Relaxed surfaces of Cr2WO6 (P42/mnm)

Miller indices refer to the conventional cell with roughly a = 4.6 Å, c = 8.9 Å. A slab's termination, or an adsorbate's site, needn't be the most stable one. Unless it was free, the lattice is the bulk crystal's, which may come from another functional.

A (110) slab with H added as an adsorbate (12 Cr, 1 H, 36 O and 6 W atoms, net moment 1 μB), relaxed in r2SCAN with the first 15 atoms held:
55
Lattice="6.4875 0 0 0 8.8407 0 0 0 25.1125" pbc="T T F"
O 6.473 0.004 6.093
O 3.241 2.947 6.822
O 3.235 5.899 6.822
W 6.479 0.003 7.802
W 3.236 4.423 7.842
O 1.253 4.422 7.922
O 5.22 4.423 7.925
O 1.285 1.447 8.013
O 5.185 1.447 8.019
O 1.287 7.399 8.009
O 5.187 7.4 8.02
Cr 3.235 1.591 8.224
Cr 6.479 2.95 8.173
Cr 6.481 5.896 8.172
Cr 3.236 7.255 8.223
O 3.234 0.002 9.321
O 3.234 3.065 9.35
O 3.236 5.778 9.351
O 6.48 0.01 10.012
O 6.481 3.002 10.033
O 6.476 5.843 10.034
W 3.234 -0.001 11.306
O 1.972 1.428 11.289
O 4.494 1.428 11.293
Cr 6.479 1.379 11.319
Cr 3.231 2.972 11.284
O 1.917 4.412 11.303
O 4.552 4.409 11.307
W 6.478 4.419 11.3
Cr 3.235 5.855 11.309
O 1.976 7.418 11.304
O 4.494 7.418 11.305
Cr 6.478 7.476 11.313
O 6.48 0.007 12.621
O 6.483 3.022 12.606
O 6.478 5.846 12.57
O 3.229 0.033 13.241
O 3.218 3.021 13.273
O 3.237 5.718 13.266
Cr 6.477 5.935 14.421
Cr 3.225 1.524 14.467
Cr 6.483 2.972 14.467
Cr 3.228 7.406 14.495
O 1.265 1.472 14.626
O 5.192 1.481 14.619
W 3.246 4.383 14.624
O 5.206 7.422 14.625
O 1.268 4.475 14.735
O 5.197 4.473 14.707
O 1.256 7.419 14.66
W 6.462 0.024 14.869
O 3.234 2.968 15.764
O 3.241 5.927 15.93
O 6.461 0.041 16.58
H 2.552 5.969 16.6

A (110) slab with H added as an adsorbate (12 Cr, 1 H, 36 O and 6 W atoms, net moment 1 μB), relaxed in r2SCAN with the first 15 atoms held:
55
Lattice="6.4875 0 0 0 8.8407 0 0 0 25.1125" pbc="T T F"
O 6.473 0.004 6.093
O 3.241 2.947 6.822
O 3.235 5.899 6.822
W 6.479 0.003 7.802
W 3.236 4.423 7.842
O 1.253 4.422 7.922
O 5.22 4.423 7.925
O 1.285 1.447 8.013
O 5.185 1.447 8.019
O 1.287 7.399 8.009
O 5.187 7.4 8.02
Cr 3.235 1.591 8.224
Cr 6.479 2.95 8.173
Cr 6.481 5.896 8.172
Cr 3.236 7.255 8.223
O 3.23 0.005 9.346
O 3.228 3.06 9.354
O 3.234 5.784 9.352
O 0.005 0.023 10.015
O 0.012 2.965 10.028
O 0.01 5.887 10.046
W 3.245 0.008 11.283
O 1.979 1.419 11.342
O 4.506 1.424 11.312
Cr 6.482 1.403 11.309
Cr 3.247 2.989 11.303
W 0.005 4.429 11.304
O 1.934 4.422 11.321
O 4.564 4.412 11.282
Cr 3.256 5.853 11.296
O 1.99 7.433 11.345
O 4.504 7.43 11.301
Cr 6.485 7.472 11.297
O 6.459 5.875 12.54
O 0.012 2.99 12.605
O 6.458 8.827 12.684
O 3.289 0.019 13.303
O 3.3 3.081 13.272
O 3.318 5.76 13.254
Cr 3.169 7.257 14.329
Cr 3.366 1.61 14.39
Cr 0.048 2.998 14.445
Cr 0.067 5.848 14.435
O 1.284 7.399 14.526
O 1.41 1.517 14.623
O 5.269 1.485 14.596
W 0.168 0.139 14.713
O 1.333 4.415 14.678
O 5.271 4.416 14.738
W 3.301 4.426 14.772
O 5.162 7.351 14.77
H 5.084 7.263 15.736
O 3.318 2.953 15.805
O 3.237 5.926 15.78
O 0.001 8.755 16.418

A (110) slab with H added as an adsorbate (12 Cr, 1 H, 36 O and 6 W atoms, net moment 1 μB), relaxed in r2SCAN with the first 15 atoms held:
55
Lattice="6.4875 0 0 0 8.8407 0 0 0 25.1125" pbc="T T F"
O 6.473 0.004 6.093
O 3.241 2.947 6.822
O 3.235 5.899 6.822
W 6.479 0.003 7.802
W 3.236 4.423 7.842
O 1.253 4.422 7.922
O 5.22 4.423 7.925
O 1.285 1.447 8.013
O 5.185 1.447 8.019
O 1.287 7.399 8.009
O 5.187 7.4 8.02
Cr 3.235 1.591 8.224
Cr 6.479 2.95 8.173
Cr 6.481 5.896 8.172
Cr 3.236 7.255 8.223
O 3.235 0.003 9.345
O 3.234 3.061 9.354
O 3.238 5.784 9.356
O 6.482 0.023 10.004
O 6.481 2.974 10.022
O 6.476 5.889 10.047
W 3.235 0.006 11.293
O 1.969 1.422 11.314
O 4.5 1.42 11.319
Cr 6.481 1.432 11.27
Cr 3.233 2.986 11.304
O 1.919 4.42 11.312
O 4.55 4.414 11.313
W 6.478 4.428 11.331
Cr 3.238 5.853 11.307
O 1.974 7.428 11.311
O 4.501 7.432 11.318
Cr 6.482 7.452 11.259
O 6.484 2.975 12.605
O 6.468 5.878 12.55
O 6.487 0.028 12.659
O 3.222 3.06 13.273
O 3.24 5.763 13.272
O 3.224 8.836 13.288
Cr 3.224 1.581 14.386
Cr 3.214 7.243 14.379
Cr 6.472 2.941 14.451
Cr 6.477 5.855 14.464
O 1.278 7.404 14.549
O 1.272 1.421 14.622
O 5.175 1.428 14.573
O 5.173 7.419 14.6
W 6.457 8.814 14.571
O 1.258 4.388 14.715
O 5.199 4.389 14.716
W 3.23 4.402 14.781
O 3.232 2.919 15.808
O 3.214 5.897 15.79
O 6.48 8.813 16.5
H 0.575 0.508 17.039

A (110) slab with H added as an adsorbate (12 Cr, 1 H, 36 O and 6 W atoms, net moment 1 μB), relaxed in r2SCAN with the first 15 atoms held:
55
Lattice="6.4875 0 0 0 8.8407 0 0 0 25.1125" pbc="T T F"
O 6.473 0.004 6.093
O 3.241 2.947 6.822
O 3.235 5.899 6.822
W 6.479 0.003 7.802
W 3.236 4.423 7.842
O 1.253 4.422 7.922
O 5.22 4.423 7.925
O 1.285 1.447 8.013
O 5.185 1.447 8.019
O 1.287 7.399 8.009
O 5.187 7.4 8.02
Cr 3.235 1.591 8.224
Cr 6.479 2.95 8.173
Cr 6.481 5.896 8.172
Cr 3.236 7.255 8.223
O 3.235 0.003 9.345
O 3.234 3.061 9.355
O 3.238 5.784 9.355
O 6.484 0.024 10.004
O 6.483 2.972 10.023
O 6.477 5.889 10.048
W 3.237 0.004 11.292
O 1.971 1.421 11.314
O 4.501 1.42 11.317
Cr 6.482 1.432 11.268
Cr 3.234 2.986 11.305
O 1.921 4.419 11.314
O 4.552 4.413 11.314
W 6.48 4.429 11.331
Cr 3.239 5.852 11.307
O 1.977 7.428 11.311
O 4.502 7.432 11.315
Cr 6.484 7.453 11.258
O 6.47 5.88 12.546
O 6.487 2.972 12.602
O 0 0.029 12.66
O 3.224 3.056 13.274
O 3.243 5.764 13.272
O 3.23 8.835 13.289
Cr 3.229 1.577 14.391
Cr 6.473 2.941 14.45
Cr 3.22 7.243 14.383
Cr 6.478 5.855 14.464
O 1.274 1.419 14.629
O 5.18 1.428 14.578
O 1.282 7.401 14.553
O 5.179 7.418 14.604
W 6.463 8.812 14.572
O 1.259 4.388 14.713
O 5.203 4.389 14.715
W 3.232 4.4 14.78
O 3.236 2.92 15.809
O 3.218 5.894 15.79
O 6.472 8.804 16.503
H 0.479 0.576 17.05

A (110) slab (12 Cr, 36 O and 6 W atoms), relaxed in r2SCAN with the first 15 atoms held:
54
Lattice="6.4875 0 0 0 8.8407 0 0 0 25.1125" pbc="T T F"
O 6.473 0.004 6.093
O 3.241 2.947 6.822
O 3.235 5.899 6.822
W 6.479 0.003 7.802
W 3.236 4.423 7.842
O 1.253 4.422 7.922
O 5.22 4.423 7.925
O 1.285 1.447 8.013
O 5.185 1.447 8.019
O 1.287 7.399 8.009
O 5.187 7.4 8.02
Cr 3.235 1.591 8.224
Cr 6.479 2.95 8.173
Cr 6.481 5.896 8.172
Cr 3.236 7.255 8.223
O 3.234 0.002 9.333
O 3.234 3.066 9.35
O 3.236 5.78 9.35
O 6.483 0.003 10.005
O 6.484 3.003 10.032
O 6.48 5.842 10.031
W 3.237 0.003 11.306
O 1.978 1.425 11.307
O 4.497 1.423 11.305
Cr 6.482 1.379 11.306
Cr 3.238 2.984 11.306
O 1.919 4.423 11.307
O 4.557 4.423 11.305
W 6.482 4.423 11.305
Cr 3.238 5.862 11.306
O 1.978 7.422 11.307
O 4.498 7.421 11.305
Cr 6.481 7.467 11.306
O 6.481 0.002 12.607
O 6.483 3.003 12.58
O 6.479 5.843 12.58
O 3.239 0.003 13.279
O 3.238 3.065 13.262
O 3.24 5.78 13.262
Cr 3.238 1.591 14.389
Cr 6.481 2.95 14.439
Cr 6.483 5.896 14.438
Cr 3.239 7.255 14.388
O 1.287 1.446 14.595
O 5.188 1.447 14.599
O 1.289 7.399 14.597
O 5.19 7.4 14.595
O 1.255 4.423 14.688
O 5.222 4.423 14.689
W 6.482 0.002 14.81
W 3.238 4.423 14.769
O 3.241 2.947 15.79
O 3.235 5.899 15.789
O 6.483 0.002 16.519
